Relaxed structures: Fm-3m ThN(100) on P63/mmc Ru(10-11)

3 cells of ThN(100) on 3 of Ru(10-11), with [001] along [2-1-1-3]; the film is strained by +2.1% and −3.4% in the plane and +0.7% along its normal. The learned potential PET-MAD placed the film on the substrate, for up to three pairs of terminations. DFT then relaxed up to 6 Å on each side of the interface, with the rest of the substrate held and the rest of the film rigid, and the same atoms of each slab alone.

The strained slab of Fm-3m ThN(100) alone (15 N and 15 Th atoms), relaxed in r2SCAN+rVV10:
30
Lattice="1.3496 4.8653 0 -8.0975 0 0 0 0 24" pbc="T T F"
Th -2.128 0.71 6.903
N -4.602 1.521 6.868
Th -7.076 2.332 6.903
N -1.453 3.143 6.869
Th -3.928 3.953 6.904
N -6.402 4.765 6.868
N -2.128 0.71 9.371
Th -4.603 1.52 9.442
N -7.077 2.332 9.372
Th -1.453 3.142 9.442
N -3.927 3.953 9.372
Th -6.401 4.764 9.442
Th -2.127 0.709 11.999
N -4.601 1.52 11.999
Th -7.076 2.331 11.999
N -1.452 3.142 11.999
Th -3.927 3.953 11.999
N -6.401 4.764 11.999
Th -4.598 1.514 14.515
Th -1.449 3.136 14.515
Th -6.397 4.758 14.515
N -2.124 0.709 14.658
N -7.073 2.33 14.658
N -3.924 3.952 14.658
Th -2.12 0.702 17.049
N -4.599 1.522 16.967
Th -7.069 2.324 17.049
N -1.45 3.143 16.967
Th -3.92 3.946 17.049
N -6.399 4.765 16.967
